Relaxed structures from a DFT study of Ir vacancy in Ir (Fm-3m)

They can include metastable forms and reference structures, such as a clean host or a free molecule. Learned potentials proposed many of the starting structures, and made any amorphous part.

A periodic cell (Ir215), relaxed in r2SCAN:
215
Lattice="0 11.5368 11.5368 11.5368 0 11.5368 11.5368 11.5368 0" pbc="T T T"
Ir 1.894 1.894 0
Ir 3.842 3.842 0
Ir 5.768 5.768 0
Ir 7.694 7.694 0
Ir 9.643 9.643 0
Ir 1.894 0 1.894
Ir 0 1.894 1.894
Ir 3.84 1.923 1.923
Ir 1.923 3.84 1.923
Ir 5.77 3.846 1.924
Ir 3.846 5.77 1.924
Ir 7.691 5.767 1.924
Ir 5.767 7.691 1.924
Ir 9.614 7.697 1.923
Ir 7.697 9.614 1.923
Ir 11.537 9.643 1.894
Ir 9.643 11.537 1.894
Ir 3.842 0 3.842
Ir 1.923 1.923 3.84
Ir 5.77 1.924 3.846
Ir 0 3.842 3.842
Ir 3.842 3.842 3.842
Ir 7.691 3.846 3.846
Ir 1.924 5.77 3.846
Ir 5.768 5.768 3.846
Ir 9.613 5.767 3.846
Ir 3.846 7.691 3.846
Ir 7.694 7.694 3.842
Ir 11.537 7.694 3.842
Ir 5.767 9.613 3.846
Ir 9.614 9.614 3.84
Ir 7.694 11.537 3.842
Ir 11.537 11.537 3.817
Ir 5.768 0 5.768
Ir 3.846 1.924 5.77
Ir 7.691 1.924 5.767
Ir 1.924 3.846 5.77
Ir 5.768 3.846 5.768
Ir 9.613 3.846 5.767
Ir 0 5.768 5.768
Ir 3.846 5.768 5.768
Ir 7.691 5.768 5.768
Ir 11.537 5.768 5.768
Ir 1.924 7.691 5.767
Ir 5.768 7.691 5.768
Ir 9.613 7.691 5.77
Ir 13.461 7.691 5.77
Ir 3.846 9.613 5.767
Ir 7.691 9.613 5.77
Ir 11.537 9.615 5.763
Ir 15.383 9.613 5.77
Ir 5.768 11.537 5.768
Ir 9.615 11.537 5.763
Ir 13.459 11.537 5.763
Ir 7.691 13.461 5.77
Ir 11.537 13.459 5.763
Ir 9.613 15.383 5.77
Ir 7.694 0 7.694
Ir 5.767 1.924 7.691
Ir 9.614 1.923 7.697
Ir 3.846 3.846 7.691
Ir 7.694 3.842 7.694
Ir 11.537 3.842 7.694
Ir 1.924 5.767 7.691
Ir 5.768 5.768 7.691
Ir 9.613 5.77 7.691
Ir 13.461 5.77 7.691
Ir 0 7.694 7.694
Ir 3.842 7.694 7.694
Ir 7.691 7.691 7.691
Ir 11.537 7.693 7.693
Ir 15.383 7.691 7.691
Ir 1.923 9.614 7.697
Ir 5.77 9.613 7.691
Ir 9.615 9.615 7.69
Ir 13.459 9.615 7.69
Ir 17.304 9.613 7.691
Ir 3.842 11.537 7.694
Ir 7.693 11.537 7.693
Ir 11.537 11.537 7.689
Ir 15.381 11.537 7.693
Ir 5.77 13.461 7.691
Ir 9.615 13.459 7.69
Ir 13.459 13.459 7.69
Ir 7.691 15.383 7.691
Ir 11.537 15.381 7.693
Ir 9.613 17.304 7.691
Ir 9.643 0 9.643
Ir 7.697 1.923 9.614
Ir 11.537 1.894 9.643
Ir 5.767 3.846 9.613
Ir 9.614 3.84 9.614
Ir 3.846 5.767 9.613
Ir 7.691 5.77 9.613
Ir 11.537 5.763 9.615
Ir 15.383 5.77 9.613
Ir 1.923 7.697 9.614
Ir 5.77 7.691 9.613
Ir 9.615 7.69 9.615
Ir 13.459 7.69 9.615
Ir 17.304 7.691 9.613
Ir 0 9.643 9.643
Ir 3.84 9.614 9.614
Ir 7.69 9.615 9.615
Ir 11.537 9.614 9.614
Ir 15.383 9.615 9.615
Ir 1.894 11.537 9.643
Ir 5.763 11.537 9.615
Ir 9.614 11.537 9.614
Ir 13.46 11.537 9.614
Ir 17.311 11.537 9.615
Ir 7.69 13.459 9.615
Ir 11.537 13.46 9.614
Ir 15.383 13.459 9.615
Ir 5.77 15.383 9.613
Ir 9.615 15.383 9.615
Ir 13.459 15.383 9.615
Ir 7.691 17.304 9.613
Ir 11.537 17.311 9.615
Ir 9.643 1.894 11.537
Ir 7.694 3.842 11.537
Ir 11.537 3.817 11.537
Ir 5.768 5.768 11.537
Ir 9.615 5.763 11.537
Ir 13.459 5.763 11.537
Ir 3.842 7.694 11.537
Ir 7.693 7.693 11.537
Ir 11.537 7.689 11.537
Ir 15.381 7.693 11.537
Ir 1.894 9.643 11.537
Ir 5.763 9.615 11.537
Ir 9.614 9.614 11.537
Ir 13.46 9.614 11.537
Ir 17.311 9.615 11.537
Ir 3.817 11.537 11.537
Ir 7.689 11.537 11.537
Ir 11.537 11.537 11.537
Ir 15.385 11.537 11.537
Ir 19.257 11.537 11.537
Ir 5.763 13.459 11.537
Ir 9.614 13.46 11.537
Ir 13.46 13.46 11.537
Ir 17.311 13.459 11.537
Ir 7.693 15.381 11.537
Ir 11.537 15.385 11.537
Ir 15.381 15.381 11.537
Ir 9.615 17.311 11.537
Ir 13.459 17.311 11.537
Ir 11.537 19.257 11.537
Ir 7.691 5.77 13.461
Ir 11.537 5.763 13.459
Ir 5.77 7.691 13.461
Ir 9.615 7.69 13.459
Ir 13.459 7.69 13.459
Ir 7.69 9.615 13.459
Ir 11.537 9.614 13.46
Ir 15.383 9.615 13.459
Ir 5.763 11.537 13.459
Ir 9.614 11.537 13.46
Ir 13.46 11.537 13.46
Ir 17.311 11.537 13.459
Ir 7.69 13.459 13.459
Ir 11.537 13.46 13.46
Ir 15.383 13.459 13.459
Ir 19.234 13.46 13.46
Ir 9.615 15.383 13.459
Ir 13.459 15.383 13.459
Ir 17.304 15.383 13.461
Ir 21.151 15.377 13.46
Ir 11.537 17.311 13.459
Ir 15.383 17.304 13.461
Ir 13.46 19.234 13.46
Ir 15.377 21.151 13.46
Ir 9.613 5.77 15.383
Ir 7.691 7.691 15.383
Ir 11.537 7.693 15.381
Ir 5.77 9.613 15.383
Ir 9.615 9.615 15.383
Ir 13.459 9.615 15.383
Ir 7.693 11.537 15.381
Ir 11.537 11.537 15.385
Ir 15.381 11.537 15.381
Ir 9.615 13.459 15.383
Ir 13.459 13.459 15.383
Ir 17.304 13.461 15.383
Ir 21.151 13.46 15.377
Ir 11.537 15.381 15.381
Ir 15.383 15.383 15.383
Ir 19.231 15.379 15.379
Ir 13.461 17.304 15.383
Ir 17.305 17.305 15.383
Ir 15.379 19.231 15.379
Ir 13.46 21.151 15.377
Ir 9.613 7.691 17.304
Ir 7.691 9.613 17.304
Ir 11.537 9.615 17.311
Ir 9.615 11.537 17.311
Ir 13.459 11.537 17.311
Ir 11.537 13.459 17.311
Ir 15.383 13.461 17.304
Ir 13.461 15.383 17.304
Ir 17.305 15.383 17.305
Ir 15.383 17.305 17.305
Ir 19.228 17.305 17.305
Ir 17.305 19.228 17.305
Ir 13.46 13.46 19.234
Ir 15.379 15.379 19.231
Ir 17.305 17.305 19.228
Ir 19.231 19.231 19.231
Ir 21.151 21.151 19.234
Ir 11.537 11.537 19.257
Ir 15.377 13.46 21.151
Ir 13.46 15.377 21.151
Ir 21.151 19.234 21.151
Ir 19.234 21.151 21.151
